Relaxed point defects in SrGaSbO (P63mc)

Each is one defect in a periodic cell, named by the atoms that it adds and removes. Nearby atoms may have rearranged, and its site needn't be the most stable one. Unless it was free, the lattice is the bulk crystal's, which may come from another functional.

Sb in place of one Sr atom (Ga14O14Sb15Sr13, charge +1), relaxed in r2SCAN+rVV10:
56
Lattice="2.1004 10.9142 0 -8.4017 7.2761 0 -2.1004 3.6381 12.2313" pbc="T T T"
O -4.165 7.25 0.535
O 0.016 7.347 0.534
O -2.162 10.912 0.547
O -4.204 14.562 0.495
O -1.643 3.404 0.623
O -8.422 7.82 0.622
O -6.751 10.655 0.623
Ga -4.183 7.254 2.41
Ga 0.032 7.329 2.409
Ga -2.145 10.933 2.423
Ga -4.197 14.569 2.365
Ga -1.941 3.577 2.517
Ga -6.451 10.84 2.515
Ga -6.307 18.38 2.513
Sb -6.355 6.08 3.395
Sb -2.076 6.054 3.415
Sb -4.255 9.683 3.423
Sb -0.007 9.75 3.427
Sb -6.301 13.318 3.399
Sb -2.084 13.379 3.403
Sb -8.409 9.705 3.783
Sr -4.22 4.852 6.074
Sr -2.114 8.502 6.08
Sr -8.407 12.141 6.141
Sr -4.213 12.129 6.061
Sr -0.011 12.136 6.15
Sr -6.331 15.781 6.085
Sr -6.307 8.475 6.154
O -2.131 3.659 6.722
O -4.193 7.269 6.708
O -6.278 10.913 6.712
O -2.115 10.926 6.69
O -8.42 14.575 6.707
O -4.238 14.557 6.661
O -6.314 18.176 6.767
Ga -4.234 14.549 8.53
Ga -2.13 3.65 8.588
Ga -4.204 7.263 8.579
Ga -6.294 10.915 8.578
Ga -2.123 10.919 8.561
Ga -8.423 14.562 8.578
Ga -6.313 18.182 8.636
Sb -6.276 8.497 9.646
Sb -2.101 8.51 9.602
Sb -8.393 12.133 9.602
Sb -4.194 12.145 9.606
Sb -0.015 12.147 9.64
Sb -6.309 15.745 9.637
Sb -2.135 15.765 9.606
Sb -2.103 6.084 11.982
Sr -8.369 9.744 12.167
Sr -4.124 9.721 12.18
Sr -6.342 13.29 12.183
Sr -2.141 13.426 12.187
Sr -4.192 16.947 12.174
Sr -8.442 17.007 12.168

Sb in place of one Sr atom (Ga14O14Sb15Sr13, charge -1), relaxed in r2SCAN+rVV10:
56
Lattice="2.1004 10.9142 0 -8.4017 7.2761 0 -2.1004 3.6381 12.2313" pbc="T T T"
Sr -6.353 13.474 0.008
Sb 0.001 3.493 0.205
O -2.35 3.731 0.576
O -4.179 7.288 0.611
O -0.053 7.441 0.605
O -2.13 10.904 0.596
O -6.051 11.061 0.572
O -4.181 14.548 0.608
O -6.269 17.673 0.662
Ga -2.18 3.67 2.447
Ga -6.222 10.986 2.442
Ga -6.282 18.105 2.424
Ga -4.196 7.28 2.473
Ga -0.022 7.34 2.46
Ga -2.095 10.904 2.457
Ga -4.191 14.568 2.472
Sb -8.404 9.678 3.277
Sb -6.279 6.052 3.548
Sb -2.102 6.068 3.509
Sb -4.206 9.698 3.51
Sb -2.13 13.31 3.506
Sb -6.333 13.381 3.497
Sb -0.028 9.719 3.557
Sr -4.22 4.826 6.084
Sr -6.31 8.469 6.054
Sr -2.112 8.453 6.092
Sr -8.417 12.099 6.055
Sr -4.213 12.099 6.079
Sr -0.026 12.106 6.076
Sr -6.322 15.747 6.08
O -6.314 10.886 6.622
O -4.226 14.518 6.645
O -2.106 3.616 6.675
O -4.215 7.256 6.683
O -2.107 10.866 6.72
O -8.415 14.514 6.696
O -6.31 18.187 6.655
Ga -6.357 10.91 8.497
Ga -4.19 14.549 8.518
Ga -6.31 18.172 8.528
Ga -2.115 3.631 8.553
Ga -4.246 7.226 8.554
Ga -2.114 10.891 8.592
Ga -8.395 14.478 8.568
Sb -2.105 8.414 9.597
Sb -6.303 8.498 9.565
Sb -8.408 12.087 9.626
Sb -4.227 12.114 9.558
Sb 0.016 12.116 9.58
Sb -2.099 15.749 9.607
Sb -6.301 15.755 9.571
Sr -8.355 9.681 12.191
Sr -4.166 9.774 12.223
Sr -6.287 13.315 12.169
Sr -2.101 13.416 12.154
Sr -4.247 16.937 12.165

Sb in place of one Sr atom (Ga14O14Sb15Sr13, charge -3), relaxed in r2SCAN+rVV10:
56
Lattice="2.1004 10.9142 0 -8.4017 7.2761 0 -2.1004 3.6381 12.2313" pbc="T T T"
Sr -6.273 6.128 0
Sb -7.416 10.36 0.345
O -4.104 7.214 0.623
O -4.225 14.612 0.632
O -2.614 3.781 0.681
O -0.11 7.352 0.651
O -2.122 10.89 0.652
O -6.347 17.647 0.702
Ga -2.161 3.603 2.434
Ga -4.153 7.246 2.481
Ga -0.054 7.294 2.514
Ga -2.13 10.914 2.518
Ga -4.224 14.562 2.499
Ga -6.32 18.136 2.457
Ga -6.485 10.823 2.675
Sb -6.294 6.064 3.537
Sb -4.232 9.66 3.545
Sb -6.352 13.352 3.542
Sb -2.107 6.008 3.563
Sb -8.622 9.57 3.637
Sb -0.058 9.69 3.582
Sb -2.167 13.32 3.556
Sr -6.313 8.474 6.043
Sr -4.222 12.118 6.019
Sr -4.2 4.849 6.078
Sr -2.123 8.477 6.104
Sr -8.413 12.113 6.082
Sr -0.047 12.131 6.131
Sr -6.315 15.755 6.071
O -6.291 10.887 6.591
O -2.143 10.92 6.637
O -4.179 14.528 6.592
O -6.315 18.205 6.628
O -2.121 3.652 6.716
O -4.225 7.253 6.701
O -8.415 14.534 6.702
Ga -6.328 10.917 8.465
Ga -2.135 10.88 8.509
Ga -4.152 14.576 8.465
Ga -6.29 18.169 8.498
Ga -2.094 3.657 8.592
Ga -4.207 7.266 8.578
Ga -8.382 14.552 8.588
Sb -4.211 12.143 9.53
Sb -6.222 15.776 9.519
Sb -6.308 8.519 9.562
Sb -2.095 8.506 9.582
Sb -8.355 12.113 9.588
Sb 0.006 12.109 9.563
Sb -2.082 15.771 9.636
O -7.874 14.928 11.762
Sr -4.139 9.591 12.203
Sr -6.261 13.274 12.204
Sr -2.157 13.345 12.201
Sr -4.338 16.93 12.206
Sr -8.457 17.154 12.224

Sb in place of one Sr atom (Ga14O14Sb15Sr13, charge -5), loosely relaxed in r2SCAN+rVV10:
56
Lattice="2.1004 10.9142 0 -8.4017 7.2761 0 -2.1004 3.6381 12.2313" pbc="T T T"
Sr -2.132 6.053 0.022
Sr -4.277 9.766 0
Sr -2.025 13.283 0.085
Sr -6.262 13.833 0.15
Sb -8.068 8.842 0.308
O -5.819 11.502 0.523
O -4.126 7.313 0.632
O -2.117 10.86 0.648
O -0.223 7.313 0.689
O -3.952 14.581 0.682
O -2.492 3.891 0.807
O -6.273 16.366 0.789
Ga -6.714 10.631 1.893
Ga -6.254 17.822 2.037
Ga -4.177 7.364 2.506
Ga -2.186 10.885 2.525
Ga -4.195 14.628 2.548
Ga -2.07 3.645 2.575
Ga -0.028 7.359 2.561
Sb -4.432 9.809 3.409
Sb -6.294 6.163 3.547
Sb -0.011 9.814 3.525
Sb -6.34 13.309 3.459
Sb -2.147 6.118 3.6
Sb -2.131 13.331 3.561
Sb -8.437 9.899 3.818
Sr -4.212 12.166 5.931
Sr -4.222 4.907 6.037
Sr -6.325 8.527 5.992
Sr -2.134 8.549 6.001
Sr 0.02 12.207 6.036
Sr -6.329 15.793 5.961
Sr -8.39 12.212 6.099
O -6.213 10.927 6.569
O -2.122 10.961 6.61
O -4.231 14.575 6.569
O -2.142 3.745 6.721
O -4.197 7.331 6.703
O -8.439 14.667 6.704
O -6.297 18.202 6.652
Ga -6.287 10.98 8.428
Ga -4.179 14.611 8.44
Ga -2.116 10.913 8.477
Ga -6.289 18.208 8.515
Ga -2.091 3.733 8.589
Ga -4.176 7.317 8.576
Ga -8.404 14.618 8.58
Sb -6.287 8.567 9.538
Sb -4.177 12.186 9.524
Sb 0.008 12.168 9.502
Sb -8.303 12.169 9.584
Sb -6.242 15.805 9.577
Sb -2.122 15.804 9.629
Sb -2.079 8.554 9.653
Sr -8.284 9.663 12.179
Sr -2.126 13.298 12.196

Sb in place of one Sr atom (Ga14O14Sb15Sr13, charge -2, atomic moments summing to 0.5 μB), relaxed in r2SCAN+rVV10:
56
Lattice="2.1004 10.9142 0 -8.4017 7.2761 0 -2.1004 3.6381 12.2313" pbc="T T T"
Sb -0.024 3.347 0.177
O -2.348 3.659 0.627
O -4.153 7.239 0.605
O -0.055 7.411 0.61
O -2.117 10.886 0.608
O -6.016 11.004 0.582
O -4.216 14.524 0.596
O -6.262 17.672 0.673
Ga -6.301 10.931 2.432
Ga -6.272 18.128 2.432
Ga -2.134 3.622 2.49
Ga -4.183 7.258 2.468
Ga -0.026 7.328 2.467
Ga -2.101 10.895 2.475
Ga -4.215 14.552 2.461
Sb -8.41 9.643 3.43
Sb -6.277 6.042 3.541
Sb -2.097 6.05 3.521
Sb -4.225 9.679 3.491
Sb -0.014 9.719 3.55
Sb -2.147 13.31 3.514
Sb -6.346 13.353 3.49
Sr -4.244 12.144 6.029
Sr -4.219 4.853 6.099
Sr -6.309 8.481 6.081
Sr -2.113 8.504 6.064
Sr -8.419 12.118 6.082
Sr 0.013 12.156 6.057
Sr -6.333 15.764 6.081
O -2.115 10.988 6.529
O -6.316 10.902 6.639
O -4.234 14.555 6.638
O -2.11 3.655 6.704
O -4.202 7.278 6.697
O -8.424 14.538 6.696
O -6.298 18.185 6.677
Ga -2.115 10.921 8.404
Ga -6.351 10.944 8.517
Ga -4.184 14.567 8.517
Ga -2.115 3.642 8.585
Ga -4.198 7.274 8.574
Ga -8.438 14.531 8.574
Ga -6.306 18.182 8.55
Sb -4.185 12.118 9.541
Sb -6.296 8.514 9.578
Sb -2.097 8.568 9.553
Sb -8.414 12.13 9.647
Sb -0.014 12.105 9.559
Sb -6.301 15.756 9.578
Sb -2.095 15.787 9.633
Sr -8.356 9.661 12.192
Sr -4.12 9.686 12.211
Sr -6.264 13.277 12.176
Sr -2.09 13.39 12.166
Sr -4.261 16.918 12.189
Sr -8.498 17.018 12.227

Sb in place of one Ga atom (Ga13O14Sb15Sr14, charge +2), loosely relaxed in r2SCAN+rVV10:
56
Lattice="2.1004 10.9142 0 -8.4017 7.2761 0 -2.1004 3.6381 12.2313" pbc="T T T"
O -2.104 3.648 0.538
O -4.194 7.283 0.542
O -0.008 7.267 0.537
O -6.282 10.92 0.54
O -2.102 10.925 0.548
O -4.205 14.541 0.551
O -6.302 18.184 0.674
Ga -2.164 3.683 2.383
Ga 0.006 7.204 2.382
Ga -4.125 7.339 2.387
Ga -6.204 10.945 2.385
Ga -2.139 10.978 2.395
Ga -4.209 14.476 2.396
Sb -6.297 18.195 2.646
Sb -6.145 5.974 3.52
Sb -2.117 6.062 3.505
Sb -0.173 9.593 3.522
Sb -4.192 9.705 3.502
Sb -8.396 9.895 3.536
Sb -6.319 13.33 3.498
Sb -2.1 13.347 3.499
Sr -6.291 8.502 6.146
Sr -4.206 12.127 6.133
Sr -0.028 12.132 6.136
Sr -6.305 15.743 6.144
Sr -4.182 4.828 6.2
Sr -2.14 8.472 6.205
Sr -8.406 12.156 6.193
O -6.309 18.192 6.645
O -2.084 3.629 6.713
O -4.224 7.254 6.729
O -6.307 10.922 6.708
O -2.108 10.911 6.709
O -4.198 14.548 6.708
O -8.411 14.565 6.718
Ga -6.314 18.186 8.522
Ga -2.095 3.621 8.582
Ga -4.22 7.26 8.601
Ga -6.308 10.91 8.577
Ga -2.105 10.92 8.579
Ga -4.209 14.543 8.578
Ga -8.407 14.556 8.589
Sb -6.313 8.487 9.594
Sb -2.103 8.502 9.619
Sb -8.397 12.128 9.625
Sb -4.197 12.127 9.605
Sb 0.017 12.124 9.61
Sb -2.083 15.748 9.631
Sb -6.287 15.784 9.594
Sr -2.094 6.13 12.141
Sr -8.342 9.671 12.135
Sr -4.204 9.707 12.118
Sr -6.289 13.348 12.119
Sr -2.154 13.31 12.131
Sr -8.399 16.981 12.12
Sr -4.199 16.983 12.124

Sb in place of one Ga atom (Ga13O14Sb15Sr14, charge +1, atomic moments summing to 0.5 μB), loosely relaxed in r2SCAN+rVV10:
56
Lattice="2.1004 10.9142 0 -8.4017 7.2761 0 -2.1004 3.6381 12.2313" pbc="T T T"
O -2.111 3.64 0.548
O 0 7.273 0.548
O -6.29 18.197 0.495
O -4.172 7.29 0.552
O -6.302 10.931 0.552
O -2.112 10.914 0.555
O -4.19 14.556 0.555
Ga -2.158 3.671 2.405
Ga 0.01 7.22 2.405
Ga -4.108 7.331 2.408
Ga -6.254 10.945 2.408
Ga -2.149 10.953 2.411
Ga -4.193 14.518 2.413
Sb -6.297 18.164 2.519
Sb -2.084 6.06 3.51
Sb -4.218 9.71 3.479
Sb -6.303 13.344 3.478
Sb -2.109 13.333 3.469
Sb -6.068 5.979 3.581
Sb -0.258 9.571 3.587
Sb -8.416 9.913 3.558
Sr -6.299 8.494 6.119
Sr -4.209 12.123 6.111
Sr -0.022 12.123 6.115
Sr -6.305 15.75 6.104
Sr -4.178 4.821 6.176
Sr -2.146 8.471 6.182
Sr -8.4 12.161 6.168
O -2.079 3.625 6.719
O -4.227 7.253 6.726
O -6.305 10.917 6.71
O -2.113 10.913 6.715
O -4.205 14.544 6.71
O -8.408 14.572 6.719
O -6.307 18.186 6.66
Ga -6.312 18.185 8.532
Ga -2.092 3.616 8.587
Ga -4.221 7.262 8.594
Ga -6.308 10.905 8.577
Ga -2.103 10.921 8.581
Ga -4.215 14.542 8.577
Ga -8.406 14.56 8.588
Sb -6.309 8.487 9.607
Sb -2.104 8.501 9.619
Sb -8.393 12.133 9.621
Sb -4.198 12.125 9.608
Sb 0.019 12.119 9.62
Sb -6.289 15.783 9.6
Sb -2.085 15.753 9.617
Sr -2.1 6.131 12.139
Sr -2.151 13.313 12.149
Sr -8.331 9.681 12.151
Sr -4.192 9.701 12.159
Sr -6.306 13.352 12.154
Sr -8.392 16.993 12.16
Sr -4.2 16.975 12.153

Sr in place of one O atom (Ga14O13Sb14Sr15, charge +2), loosely relaxed in r2SCAN+rVV10:
56
Lattice="2.1004 10.9142 0 -8.4017 7.2761 0 -2.1004 3.6381 12.2313" pbc="T T T"
Sr -4.327 9.735 0.039
Sr -2.064 13.217 0.047
Sr -6.208 13.437 0.037
Sr -0.025 3.023 0.13
Sr -5.751 5.791 0.138
Sr -0.523 9.382 0.157
O -2.234 3.74 0.659
O -0.016 7.115 0.658
O -4.029 7.343 0.658
O -2.27 10.865 0.692
O -6.268 11.083 0.668
O -4.074 14.447 0.674
Ga -6.298 18.211 2.098
Ga -2.142 3.661 2.545
Ga 0.019 7.225 2.544
Ga -4.146 7.313 2.544
Ga -2.141 10.896 2.576
Ga -6.298 10.966 2.552
Ga -4.152 14.545 2.557
Sb -6.358 6.116 3.442
Sb -8.423 9.646 3.454
Sb 0.056 9.712 3.451
Sb -2.098 6.063 3.584
Sb -4.244 9.703 3.579
Sb -2.1 13.314 3.582
Sb -6.277 13.361 3.574
Sr -4.25 4.873 5.997
Sr -2.097 8.487 6.041
Sr -8.374 12.136 6.012
Sr 0.007 12.077 6.004
Sr -6.305 15.776 6.041
Sr -6.317 8.486 6.053
Sr -4.208 12.126 6.085
O -2.112 3.634 6.55
O -4.202 7.283 6.674
O -6.311 10.906 6.696
O -2.104 10.904 6.674
O -8.392 14.56 6.675
O -4.219 14.559 6.679
O -6.295 18.18 6.682
Ga -2.119 3.628 8.358
Ga -4.18 7.318 8.52
Ga -6.283 10.861 8.543
Ga -2.154 10.9 8.521
Ga -4.267 14.537 8.526
Ga -8.39 14.611 8.522
Ga -6.258 18.142 8.529
Sb 0.01 12.063 9.515
Sb -8.359 12.161 9.528
Sb -2.149 15.791 9.529
Sb -6.273 8.458 9.588
Sb -2.079 8.516 9.578
Sb -4.219 12.132 9.583
Sb -6.294 15.768 9.624
Sr -2.114 3.622 11.222
Sr -4.189 9.7 12.19

Sr in place of one O atom (Ga14O13Sb14Sr15, charge -2, atomic moments summing to 0.6 μB), relaxed in r2SCAN+rVV10:
56
Lattice="2.1004 10.9142 0 -8.4017 7.2761 0 -2.1004 3.6381 12.2313" pbc="T T T"
Sr -6.226 13.497 0.049
Sr -0.019 2.917 0.148
Sr -5.897 5.856 0.11
Sr -0.381 9.496 0.107
Sr -4.366 9.699 0.12
Sr -2.022 13.211 0.122
O -2.195 3.781 0.726
O -0.051 7.157 0.676
O -4.041 7.292 0.705
O -2.282 10.83 0.723
O -6.291 11.141 0.716
O -4.049 14.458 0.703
Ga -6.266 18.224 1.753
Ga -2.098 3.657 2.608
Ga -4.176 7.267 2.582
Ga 0.004 7.282 2.556
Ga -2.126 10.851 2.599
Ga -6.343 10.984 2.592
Ga -4.124 14.573 2.581
Sb 0.104 9.757 3.434
Sb -6.399 6.132 3.453
Sb -8.41 9.572 3.45
Sb -2.087 6.075 3.602
Sb -4.274 9.693 3.586
Sb -2.091 13.288 3.595
Sb -6.276 13.398 3.58
Sr -4.294 4.857 6.03
Sr -2.113 8.466 6.045
Sr -8.361 12.134 6.037
Sr 0.027 12.067 6.05
Sr -6.324 8.48 6.062
Sr -4.183 12.101 6.084
Sr -6.323 15.777 6.058
O -2.119 3.616 6.373
O -4.234 7.268 6.649
O -2.086 10.866 6.642
O -8.409 14.572 6.635
O -6.274 10.902 6.652
O -4.268 14.516 6.659
O -6.269 18.166 6.687
Ga -2.116 3.748 8.231
Ga -4.239 7.256 8.521
Ga -6.247 10.879 8.522
Ga -2.08 10.872 8.517
Ga -4.323 14.481 8.528
Ga -8.395 14.607 8.51
Ga -6.238 18.124 8.564
Sb -2.122 8.437 9.553
Sb -6.279 8.514 9.582
Sb 0.039 11.92 9.59
Sb -4.135 12.081 9.569
Sb -8.072 12.285 9.648
Sb -6.316 15.737 9.655
Sb -2.464 15.855 9.664
Sr -2.091 3.723 10.986
Sr -4.194 9.713 12.197

Sr in place of one O atom (Ga14O13Sb14Sr15, charge -4), relaxed in r2SCAN+rVV10:
56
Lattice="2.1004 10.9142 0 -8.4017 7.2761 0 -2.1004 3.6381 12.2313" pbc="T T T"
Sr -5.935 5.869 0.134
Sr -0.347 9.531 0.105
Sr -4.406 9.672 0.148
Sr -6.222 13.523 0.059
Sr -0.03 2.888 0.168
Sr -1.998 13.192 0.178
O -2.197 3.813 0.747
O -0.052 7.156 0.674
O -4.035 7.28 0.72
O -2.311 10.807 0.74
O -6.29 11.175 0.73
O -4.033 14.454 0.722
Ga -6.27 18.274 1.593
Ga -2.087 3.657 2.632
Ga -4.195 7.252 2.602
Ga 0.01 7.288 2.559
Ga -2.121 10.814 2.619
Ga -6.358 10.976 2.607
Ga -4.112 14.582 2.607
Sb 0.113 9.759 3.428
Sb -6.404 6.137 3.467
Sb -8.413 9.559 3.455
Sb -2.083 6.089 3.603
Sb -4.283 9.691 3.599
Sb -2.086 13.275 3.608
Sb -6.267 13.402 3.582
Sr -4.292 4.853 6.016
Sr -6.33 8.472 6.049
Sr -2.111 8.459 6.036
Sr -8.363 12.123 6.011
Sr 0.023 12.054 6.046
Sr -6.315 15.774 6.045
Sr -4.174 12.098 6.069
O -2.114 3.597 6.363
O -4.246 7.262 6.642
O -6.262 10.897 6.609
O -2.094 10.852 6.638
O -4.259 14.514 6.642
O -8.397 14.568 6.612
O -6.268 18.159 6.689
Ga -2.12 3.768 8.229
Ga -4.272 7.244 8.523
Ga -2.075 10.839 8.524
Ga -6.249 10.897 8.487
Ga -4.282 14.488 8.522
Ga -8.376 14.61 8.493
Ga -6.258 18.129 8.574
Sb -2.128 8.393 9.548
Sb -6.302 8.541 9.583
Sb 0.022 11.936 9.59
Sb -4.129 12.076 9.563
Sb -8.064 12.293 9.626
Sb -6.296 15.732 9.645
Sb -2.478 15.874 9.725
Sr -2.071 3.767 10.996
Sr -4.195 9.723 12.194

Sr in place of one O atom (Ga14O13Sb14Sr15, charge +1, atomic moments summing to 0.3 μB), relaxed in r2SCAN+rVV10:
56
Lattice="2.1004 10.9142 0 -8.4017 7.2761 0 -2.1004 3.6381 12.2313" pbc="T T T"
Sr -4.348 9.723 0.036
Sr -2.022 13.194 0.039
Sr -6.22 13.427 0.041
Sr -0.089 2.949 0.118
Sr -5.787 5.77 0.159
Sr -0.467 9.468 0.156
O -2.246 3.782 0.67
O -0.013 7.152 0.651
O -4.059 7.332 0.666
O -2.3 10.848 0.694
O -6.313 11.056 0.654
O -4.058 14.411 0.68
Ga -6.302 18.196 2.062
Ga 0.022 7.243 2.536
Ga -6.325 10.961 2.538
Ga -2.142 3.673 2.552
Ga -4.153 7.307 2.554
Ga -2.145 10.885 2.574
Ga -4.134 14.533 2.562
Sb -8.428 9.63 3.442
Sb 0.069 9.721 3.448
Sb -6.337 6.101 3.462
Sb -2.089 6.076 3.577
Sb -4.267 9.706 3.568
Sb -2.086 13.296 3.579
Sb -6.272 13.362 3.554
Sr -4.255 4.882 6.018
Sr -6.32 8.493 6.043
Sr -2.101 8.496 6.035
Sr -8.378 12.139 6.015
Sr 0.01 12.087 6.013
Sr -6.302 15.775 6.035
Sr -4.204 12.133 6.085
O -2.113 3.641 6.567
O -4.208 7.304 6.662
O -6.302 10.913 6.681
O -2.102 10.908 6.666
O -8.395 14.574 6.657
O -4.225 14.558 6.692
O -6.29 18.179 6.671
Ga -2.132 3.645 8.382
Ga -4.184 7.318 8.514
Ga -6.271 10.871 8.537
Ga -2.139 10.898 8.521
Ga -4.261 14.543 8.547
Ga -8.4 14.595 8.512
Ga -6.253 18.139 8.524
Sb 0.025 12.054 9.511
Sb -8.341 12.16 9.514
Sb -2.151 15.804 9.525
Sb -6.279 8.465 9.593
Sb -2.08 8.506 9.588
Sb -4.198 12.133 9.593
Sb -6.305 15.768 9.629
Sr -2.034 3.586 11.276
Sr -4.187 9.736 12.196

Sr in place of one O atom (Ga14O13Sb14Sr15, charge -1, atomic moments summing to 1.1 μB), relaxed in r2SCAN+rVV10:
56
Lattice="2.1004 10.9142 0 -8.4017 7.2761 0 -2.1004 3.6381 12.2313" pbc="T T T"
Sr -6.22 13.51 0.046
Sr -0.406 9.475 0.149
Sr -4.386 9.695 0.06
Sr -2.001 13.195 0.059
Sr -0.02 2.903 0.152
Sr -5.877 5.836 0.151
O -2.199 3.766 0.7
O -0.05 7.145 0.68
O -4.04 7.306 0.686
O -2.304 10.832 0.694
O -6.293 11.138 0.686
O -4.022 14.435 0.695
Ga -6.269 18.216 1.918
Ga -2.109 3.659 2.583
Ga -4.17 7.292 2.568
Ga 0.008 7.27 2.56
Ga -2.144 10.864 2.573
Ga -6.336 10.991 2.563
Ga -4.117 14.56 2.573
Sb -6.365 6.119 3.473
Sb -8.413 9.616 3.472
Sb 0.066 9.745 3.456
Sb -2.096 6.072 3.59
Sb -4.278 9.707 3.57
Sb -2.082 13.287 3.582
Sb -6.271 13.393 3.568
Sr -4.264 4.865 6.026
Sr -6.318 8.483 6.047
Sr -2.104 8.485 6.03
Sr -8.376 12.127 6.03
Sr 0.013 12.078 6.034
Sr -6.314 15.778 6.032
Sr -4.198 12.116 6.073
O -2.116 3.626 6.535
O -2.108 10.885 6.648
O -8.399 14.578 6.641
O -4.216 7.291 6.65
O -6.278 10.9 6.662
O -4.251 14.534 6.658
O -6.277 18.169 6.661
Ga -2.118 3.639 8.37
Ga -4.205 7.296 8.515
Ga -6.262 10.876 8.527
Ga -2.118 10.888 8.514
Ga -4.291 14.517 8.521
Ga -8.393 14.606 8.505
Ga -6.258 18.142 8.527
Sb 0.023 11.982 9.545
Sb -8.261 12.198 9.519
Sb -2.258 15.801 9.526
Sb -6.285 8.486 9.589
Sb -2.093 8.476 9.575
Sb -4.175 12.114 9.586
Sb -6.308 15.758 9.631
Sr -2.091 3.673 11.195
Sr -4.191 9.709 12.199

Sr in place of one O atom (Ga14O13Sb14Sr15, charge -3, atomic moments summing to 0.3 μB), relaxed in r2SCAN+rVV10:
56
Lattice="2.1004 10.9142 0 -8.4017 7.2761 0 -2.1004 3.6381 12.2313" pbc="T T T"
Sr -5.928 5.853 0.144
Sr -0.368 9.501 0.079
Sr -4.388 9.695 0.132
Sr -6.232 13.501 0.061
Sr -0.049 2.899 0.164
Sr -2.011 13.197 0.156
O -2.203 3.804 0.743
O -0.062 7.149 0.677
O -4.055 7.296 0.719
O -2.3 10.811 0.724
O -6.303 11.143 0.733
O -4.043 14.449 0.712
Ga -6.422 18.199 1.654
Ga -2.092 3.654 2.627
Ga -4.181 7.266 2.603
Ga 0.014 7.274 2.559
Ga -2.115 10.835 2.6
Ga -6.352 10.981 2.612
Ga -4.108 14.583 2.595
Sb -8.407 9.552 3.441
Sb 0.115 9.75 3.427
Sb -6.395 6.148 3.451
Sb -2.085 6.083 3.605
Sb -4.27 9.699 3.596
Sb -2.089 13.28 3.604
Sb -6.249 13.404 3.582
Sr -4.282 4.86 6.03
Sr -6.322 8.479 6.047
Sr -2.11 8.464 6.038
Sr -8.348 12.132 6.007
Sr 0.035 12.063 6.047
Sr -4.168 12.101 6.087
Sr -6.303 15.78 6.051
O -2.096 3.605 6.361
O -4.238 7.269 6.644
O -6.262 10.898 6.624
O -2.076 10.858 6.647
O -8.395 14.578 6.61
O -4.249 14.52 6.674
O -6.26 18.165 6.685
Ga -2.097 3.763 8.222
Ga -4.259 7.254 8.52
Ga -2.073 10.849 8.528
Ga -6.252 10.886 8.499
Ga -4.303 14.485 8.547
Ga -8.383 14.615 8.488
Ga -6.242 18.136 8.566
Sb -2.126 8.41 9.55
Sb -6.291 8.533 9.59
Sb 0.033 11.924 9.595
Sb -4.134 12.072 9.561
Sb -8.058 12.303 9.63
Sb -6.311 15.748 9.643
Sb -2.463 15.87 9.7
Sr -2.063 3.757 10.981
Sr -4.211 9.722 12.205

Sr in place of one Sb atom (Ga14O14Sb13Sr15, charge +1), relaxed in r2SCAN+rVV10:
56
Lattice="2.1004 10.9142 0 -8.4017 7.2761 0 -2.1004 3.6381 12.2313" pbc="T T T"
Sr -2.064 5.983 0.045
Sr -6.338 6.122 0.014
Sr -0.043 9.726 0.014
Sr -2.151 13.35 0.042
Sr -4.209 9.656 0.06
Sr -6.291 13.302 0.061
O -2.054 3.482 0.518
O -6.323 10.846 0.522
O -6.367 18.313 0.512
O -4.154 7.189 0.645
O 0.002 7.301 0.627
O -2.15 10.927 0.65
O -4.236 14.634 0.673
Ga -1.806 3.138 2.344
Ga -8.608 7.802 2.325
Ga -6.69 10.596 2.377
Ga -4.133 7.169 2.522
Ga 0.025 7.27 2.5
Ga -2.184 10.917 2.534
Ga -4.299 14.673 2.543
Sb -1.968 5.762 3.435
Sb -6.481 6.337 3.443
Sb -4.269 9.634 3.487
Sb 0.037 9.802 3.476
Sb -6.317 13.226 3.478
Sb -2.099 13.403 3.484
Sr -8.359 9.724 4.881
Sr -4.101 4.738 5.995
Sr -2.09 8.511 5.996
Sr -4.343 12.123 5.967
Sr -6.229 15.918 5.964
Sr -5.881 8.283 6.229
Sr -0.379 11.926 6.193
Sr -8.378 12.597 6.211
O -1.778 3.456 6.481
O -6.582 10.756 6.487
O -6.277 18.572 6.484
O -4.204 14.572 6.559
O -3.935 7.084 6.755
O -2.376 10.839 6.75
O -8.338 14.874 6.759
Ga -1.954 3.563 8.389
Ga -6.399 10.83 8.393
Ga -4.223 14.564 8.426
Ga -6.292 18.348 8.387
Ga -4.058 7.128 8.639
Ga -2.288 10.932 8.628
Ga -8.328 14.755 8.641
Sb -6.23 8.467 9.538
Sb -0.014 12.112 9.531
Sb -8.353 12.178 9.499
Sb -4.379 12.179 9.525
Sb -2.017 15.58 9.477
Sb -6.175 15.945 9.513
Sb -2.085 8.557 9.666
Sr -2.08 6.078 11.92

Sr in place of one Sb atom (Ga14O14Sb13Sr15, charge +3), relaxed in r2SCAN+rVV10:
56
Lattice="2.1004 10.9142 0 -8.4017 7.2761 0 -2.1004 3.6381 12.2313" pbc="T T T"
O -2.046 3.591 0.533
O -6.312 18.245 0.52
O -4.191 7.196 0.559
O 0.009 7.343 0.561
O -6.347 10.858 0.552
O -2.172 10.92 0.614
O -4.22 14.564 0.632
Ga -6.29 18.38 2.35
Ga -1.878 3.555 2.364
Ga -4.178 7.144 2.408
Ga 0.027 7.345 2.409
Ga -6.494 10.767 2.376
Ga -2.197 10.926 2.471
Ga -4.243 14.568 2.48
Sb -1.999 6.009 3.477
Sb -6.388 6.169 3.484
Sb -4.292 9.549 3.482
Sb 0.032 9.844 3.482
Sb -6.398 13.272 3.487
Sb -2.001 13.399 3.483
Sr -8.39 9.695 5.044
Sr -4.101 4.712 6.044
Sr -4.378 12.124 6.015
Sr -6.237 15.93 6.037
Sr -2.096 8.505 6.107
Sr -5.877 8.245 6.266
Sr -0.423 11.901 6.251
Sr -8.409 12.609 6.251
O -1.786 3.442 6.494
O -6.616 10.741 6.485
O -6.287 18.559 6.496
O -4.21 14.558 6.571
O -3.937 7.054 6.776
O -2.429 10.831 6.768
O -8.333 14.883 6.777
Ga -1.958 3.552 8.414
Ga -6.431 10.822 8.404
Ga -4.223 14.559 8.44
Ga -6.303 18.344 8.41
Ga -4.061 7.103 8.662
Ga -2.327 10.907 8.653
Ga -8.316 14.753 8.662
Sb -6.229 8.457 9.533
Sb -0.041 12.096 9.537
Sb -8.376 12.183 9.521
Sb -4.41 12.175 9.516
Sb -2.019 15.565 9.494
Sb -6.163 15.944 9.527
Sb -2.087 8.525 9.674
Sr -2.111 6.049 11.993
Sr -8.415 9.692 12.126
Sr -4.166 9.698 12.158
Sr -6.316 13.292 12.189
Sr -2.143 13.383 12.173
Sr -8.403 16.972 12.191
Sr -4.212 16.985 12.214
